Relaxed structures: amorphous Sn56Ga32Al12 oxide

A learned potential made each cell by melting and quenching, and DFT then relaxed it at 0 K.

A cell of the glass, with its volume free (Al4Ga12O64Sn20), relaxed in r2SCAN+rVV10:
100
Lattice="10.6842 0 0 0 10.6842 0 0 0 10.6842" pbc="T T T"
O 1.926 5.561 0.184
O 10.458 2.644 0.377
O 4.212 6.555 0.505
Al 0.187 0.755 0.657
O 2.51 2.954 0.743
Ga 8.864 9.134 0.716
O 10.665 9.514 0.73
O 5.717 8.944 0.785
Sn 3.559 4.664 1.14
Sn 6.349 3.117 1.228
O 9.774 5.031 1.293
O 6.974 5.147 1.278
O 8.295 7.399 1.253
O 1.928 0.3 1.464
Al 4.741 7.738 1.651
O 5.595 1.171 1.846
Sn 3.553 1.502 1.792
Sn 1.643 9.032 1.799
O 8.107 10.088 2.106
Ga 6.289 10.229 2.151
O 4.68 3.397 2.279
O 10.252 1.263 2.377
O 7.957 2.887 2.408
Sn 10.075 3.288 2.353
O 3.607 8.766 2.5
O 1.324 7.293 2.723
O 1.195 4.006 2.771
Sn 7.502 6.381 2.868
O 5.802 7.42 3.04
O 3.538 5.508 3.064
Ga 1.694 5.604 3.374
O 0.27 9.449 3.393
Sn 9.373 10.68 3.643
O 3.078 1.504 3.665
O 5.667 10.103 3.917
O 6.681 4.905 4.003
O 8.944 6.651 4.178
Ga 7.564 3.116 4.253
O 9.566 3.701 4.295
O 7.889 1.207 4.55
Ga 0.994 8.085 4.521
Sn 4.414 8.593 4.467
O 8.208 9.281 4.666
Sn 4.78 5.087 4.788
O 2.518 9.196 4.912
Al 3.967 2.113 4.986
O 5.627 2.829 4.998
O 0.958 6.224 4.997
O 10.41 0.76 5.273
O 4.09 6.852 5.3
O 3.268 3.75 5.52
Sn 9.836 5.425 5.454
Sn 6.833 10.545 5.683
Sn 1.596 0.022 5.965
O 3.624 0.733 6.041
O 0.244 8.931 6.037
Ga 9.113 8.587 6.095
O 8.115 3.408 6.168
O 5.362 9.193 6.251
Sn 9.946 2.386 6.424
O 5.718 4.885 6.613
Al 6.426 3.147 6.676
O 0.144 4.222 6.721
O 1.279 1.917 6.771
O 9.318 6.877 6.867
O 6.217 1.325 7.032
O 8.093 9.749 7.165
Sn 2.281 3.707 7.287
Ga 4.205 10.173 7.322
O 2.427 9.876 7.708
O 1.57 6.981 8.045
O 9.188 1.529 8.077
O 3.623 2.371 8.245
Ga 10.524 7.351 8.237
O 6.326 3.389 8.421
O 3.416 5.129 8.371
Sn 5.41 5.191 8.631
O 10.462 9.181 8.629
O 4.621 7.447 8.66
Ga 9.009 10.365 8.7
O 5.353 10.255 8.79
O 1.287 3.47 9.001
Sn 5.434 1.676 9.086
O 6.879 6.468 9.336
Ga 1.444 9.718 9.278
O 8.948 4.13 9.55
Sn 2.848 6.834 9.511
Sn 6.085 8.489 9.521
Ga 2.471 2.07 9.736
O 7.966 9.057 9.745
O 1.152 0.769 9.753
Ga 8.842 2.281 9.82
O 10.089 6.429 9.771
Sn 0.257 4.554 10.312
O 9.242 0.513 10.404
O 7.03 1.958 10.393
O 5.021 4.097 10.449
O 4.028 1.146 10.451
O 2.322 8.58 10.47
Sn 8.335 5.813 10.603

A cell of the glass, with its volume free (Al4Ga12O66Sn21), relaxed in r2SCAN+rVV10:
103
Lattice="10.7803 0 0 0 10.7803 0 0 0 10.7803" pbc="T T T"
Ga 4.559 7.319 0.057
Sn 2.167 9.402 0.206
O 0.3 6.324 0.329
O 1.258 1.666 0.41
O 3.834 2.068 0.377
O 2.771 7.546 0.409
O 8.314 6.492 0.618
O 2.531 4.819 0.692
Sn 4.394 3.986 0.897
O 6.487 0.73 1.049
O 7.861 3.227 1.123
O 3.858 10.203 1.138
Sn 9.233 4.781 1.221
Sn 5.788 9.601 1.173
O 9.731 1.234 1.274
O 9.642 8.54 1.557
O 1.136 10.031 1.741
Ga 1.545 6.094 1.805
O 5.133 7.749 1.813
Ga 4.115 1.063 2.053
O 0.249 4.63 2.155
Sn 0.76 1.209 2.356
Ga 8.407 1.94 2.355
O 5.195 5.003 2.429
O 7.281 9.315 2.448
O 4.627 2.714 2.586
Sn 8.23 7.504 2.633
O 0.452 7.184 3.023
O 8.771 5.581 3.113
Sn 10.768 9.145 3.192
O 2.77 6.288 3.272
O 5.131 10.553 3.279
O 2.742 0.724 3.455
O 1.39 2.791 3.531
Sn 4.766 6.645 3.515
O 7.511 1.195 3.75
O 9.378 2.872 3.675
O 10.539 0.226 3.815
Al 6.836 10.388 3.817
Ga 10.773 4.021 3.856
O 6.733 6.855 3.925
Al 5.156 3.684 3.963
O 6.849 3.761 4.337
O 9.141 8.473 4.265
O 1.822 8.944 4.389
Sn 3.589 9.895 4.459
Ga 7.696 5.381 4.725
Ga 2.534 2.153 4.847
Sn 1.436 6.903 4.76
O 4.571 5.105 4.931
O 4.537 8.17 4.943
O 4.398 2.377 5.142
Ga 8.086 2.471 5.094
O 0.299 5.223 5.17
O 6.961 9.744 5.339
Al 8.094 8.551 5.852
O 8.677 4.242 5.998
O 1.36 1.279 6.091
O 2.285 3.7 6.134
O 8.241 6.745 6.059
O 2.755 6.821 6.245
O 4.13 10.618 6.27
O 9.466 1.821 6.418
O 0.211 7.412 6.358
O 6.995 2.191 6.714
Sn 3.596 5.077 6.715
Sn 10.436 0.141 6.907
Sn 9.804 5.768 6.871
Ga 4.737 7.993 6.875
Sn 5.081 1.752 6.989
O 8.922 9.599 7.171
O 1.223 9.709 7.205
O 6.511 8.349 7.349
Sn 1.153 2.74 7.464
O 4.803 3.721 7.649
O 5.013 6.255 7.572
Ga 8.59 3.063 7.694
Ga 2.887 10.439 7.77
O 10.491 4.067 7.876
Sn 1.392 7.751 7.981
O 3.379 1.5 8.064
O 3.389 8.604 8.064
O 7.874 4.616 8.548
O 2.071 5.874 8.481
O 0.259 1.259 8.599
Sn 7.162 9.624 8.633
O 10.143 6.724 8.669
O 6.169 0.6 8.811
Sn 5.982 4.923 8.774
O 2.046 3.247 9.198
O 8.641 1.901 9.303
O 2.58 10.714 9.626
O 0.696 8.703 9.734
Al 2.638 1.691 9.939
Sn 1.109 4.886 9.922
O 8.45 9.277 10.028
O 5.763 3.395 10.16
O 5.682 8.713 10.151
Sn 6.956 1.878 10.324
Ga 10.312 1.9 10.331
O 4.969 5.645 10.351
Sn 9.737 7.775 10.415
O 10.261 3.809 10.503

A cell of the glass, with its volume free (Al4Ga12O64Sn20), relaxed in r2SCAN+rVV10:
100
Lattice="10.7354 0 0 0 10.7354 0 0 0 10.7354" pbc="T T T"
Ga 1.985 1.688 0.244
O 8.705 3.644 0.225
O 7.141 6.584 0.347
Sn 3.246 7.306 0.251
Sn 5.932 10.226 0.376
Ga 10.345 4.222 0.714
O 4.288 9.065 0.711
O 1.285 3.274 0.914
Sn 7.194 2.897 1.186
O 10.465 6.128 1.219
Sn 8.832 7.483 1.189
O 5.924 1.32 1.336
O 4.508 6.128 1.283
Ga 2.841 4.435 1.401
O 7.518 9.431 1.433
O 2.843 0.647 1.511
O 10.385 10.663 1.464
O 2.002 8.069 1.664
O 4.062 3.296 2.023
Sn 6.197 6.063 2.24
Ga 4.32 1.453 2.37
Sn 3.054 9.477 2.518
O 6.438 4.095 2.567
O 8.179 6.186 2.625
O 8.296 1.915 2.654
Sn 8.807 10.57 2.668
O 10.365 4.088 2.805
O 2.345 5.516 2.77
O 4.902 10.352 2.832
O 9.408 8.501 2.925
Sn 0.433 5.963 3.117
O 6.514 7.674 3.71
O 10.2 0.798 3.787
Ga 4.685 3.763 3.807
O 4.952 5.719 3.911
O 4.01 1.926 4.119
Sn 9.728 2.722 4.06
Ga 8.458 7.339 4.136
O 2.058 10.077 4.201
O 3.911 8.364 4.258
Al 3.181 6.092 4.405
Sn 5.795 9.489 4.4
O 7.644 10.357 4.372
O 1.565 6.829 4.604
O 9.877 6.21 4.656
Ga 0.916 0.576 4.928
O 3.134 4.346 4.883
O 0.907 2.446 5.057
O 5.926 3.15 5.105
Al 5.658 6.767 5.275
O 7.167 5.875 5.719
Ga 4.849 1.726 5.768
O 8.875 3.254 5.803
O 8.756 8.138 5.822
O 4.796 10.623 5.775
O 4.045 6.5 6.048
O 6.074 8.32 6.039
Sn 3.049 9.37 5.975
Ga 8.636 9.961 5.955
Ga 0.397 6.654 6.074
O 10.21 0.096 6.152
Sn 2.126 3.562 6.345
Sn 7.055 3.979 6.484
O 0.458 4.784 6.476
O 1.99 0.237 6.637
O 1.691 7.963 6.838
O 3.769 2.485 7.075
Ga 8.3 6.764 7.099
O 7.344 10.185 7.221
O 6.487 2.235 7.431
O 10.099 6.889 7.692
O 4.136 8.795 7.65
Sn 0.43 0.731 7.832
O 1.047 2.659 7.838
Sn 9.979 3.747 7.809
Sn 3.228 6.919 7.841
Al 6.025 8.829 7.781
O 5.552 4.637 7.866
O 8.287 4.857 7.918
O 2.616 4.95 7.963
O 9.319 1.788 8.223
O 6.939 7.245 8.232
O 10.331 9.736 8.51
Sn 7.363 0.859 8.601
Sn 4.846 2.888 8.82
Ga 0.219 7.981 8.895
O 4.513 6.77 9.406
O 1.971 7.695 9.389
O 6.446 9.523 9.375
O 5.506 1.116 9.499
Al 1.903 4.272 9.45
O 0.122 4.429 9.525
Sn 6.268 5.746 9.453
O 3.046 2.865 9.827
O 0.884 0.732 9.857
O 6.011 3.869 10.314
O 8.161 0.667 10.414
O 9.773 8.318 10.404
Sn 9.897 10.395 10.387
O 2.427 5.436 10.669

A cell of the glass, with its volume free (Al4Ga12O66Sn21), relaxed in r2SCAN+rVV10:
103
Lattice="10.8044 0 0 0 10.8044 0 0 0 10.8044" pbc="T T T"
O 7.836 0.184 0.208
O 1.457 7.213 0.255
Ga 3.664 0.812 0.384
O 10.695 0.177 0.627
Sn 9.224 9.446 0.578
O 10.522 4.87 0.769
O 5.388 0.188 0.89
Sn 5.765 4.495 0.879
O 4.102 2.632 0.961
O 7.289 5.758 0.987
Sn 2.254 8.828 1.141
Sn 2.632 3.915 1.328
O 9.099 7.444 1.322
Sn 6.862 1.437 1.539
Sn 0.16 6.615 1.626
Sn 10.663 1.93 1.662
O 4.116 5.325 1.651
O 2.796 10.7 1.937
O 8.735 2.092 2.118
O 1.696 2.43 2.264
O 0.548 8.602 2.257
O 6.241 3.234 2.374
O 3.301 7.779 2.479
O 6.037 8.82 2.533
O 8.954 9.919 2.488
O 1.759 5.327 2.717
Al 8.174 6.501 2.675
O 9.851 5.892 3.192
Al 3.462 6.086 3.208
O 0.186 0.601 3.288
O 6.964 0.801 3.437
Ga 2.074 0.634 3.519
O 6.914 5.676 3.556
Ga 10.461 9.607 3.589
O 10.323 3.133 3.714
Sn 7.405 9.629 3.743
Sn 4.484 8.834 3.785
O 8.453 7.858 4.045
O 3.988 4.514 4.099
Sn 8.854 1.789 4.177
Sn 6.048 4.083 4.23
Sn 0.32 4.822 4.318
O 4.404 6.97 4.506
O 3.023 9.953 4.493
O 8.85 10.61 4.941
O 7.425 2.862 5.127
O 0.377 9.107 5.139
O 5.929 9.569 5.111
O 1.26 6.288 5.181
O 1.834 1.073 5.377
O 4.82 2.469 5.403
O 1.506 3.696 5.621
Ga 8.698 7.027 5.684
O 8.922 5.191 5.91
Sn 3.479 3.89 5.97
O 9.689 1.934 6.099
O 5.951 4.886 6.156
Ga 5.137 6.619 6.194
Sn 1.781 9.947 6.218
Ga 0.69 2.181 6.309
Ga 6.288 1.962 6.36
O 6.978 7.33 6.42
Al 1.053 6.795 6.82
O 6.988 0.404 6.935
O 3.57 5.691 6.9
O 10.149 7.341 6.887
O 4.599 8.265 6.931
Sn 9.08 0.168 6.964
Sn 6.398 9.199 7.088
Sn 7.655 4.798 7.413
O 1.93 8.232 7.395
O 0.192 10.524 7.499
O 8.385 9.203 7.65
O 3.055 10.608 7.673
O 6.702 2.98 7.915
O 3.595 3.279 7.908
O 1.115 2.113 8.083
O 1.208 5.571 8.166
Ga 2.945 1.542 8.502
Ga 9.748 8.166 8.466
Sn 3.575 8.756 8.625
O 9.165 4.013 8.673
O 9.119 1.033 8.793
O 6.964 5.933 8.844
Sn 3.238 5.241 8.896
O 5.545 9.527 8.897
Al 5.524 2.831 9.258
Sn 0.254 0.674 9.444
O 4.617 1.37 9.386
O 9.61 6.618 9.528
O 3.817 6.997 9.499
Sn 10.797 4.858 9.629
Ga 8.605 2.547 9.691
O 10.397 9.309 9.732
O 4.933 4.393 9.852
O 2.091 1.182 10.167
O 2.019 4.338 10.27
Ga 7.871 6.669 10.275
O 7.582 8.518 10.435
O 3.27 9.613 10.438
O 10.336 2.567 10.51
Ga 6.341 9.923 10.48
O 6.917 2.768 10.579
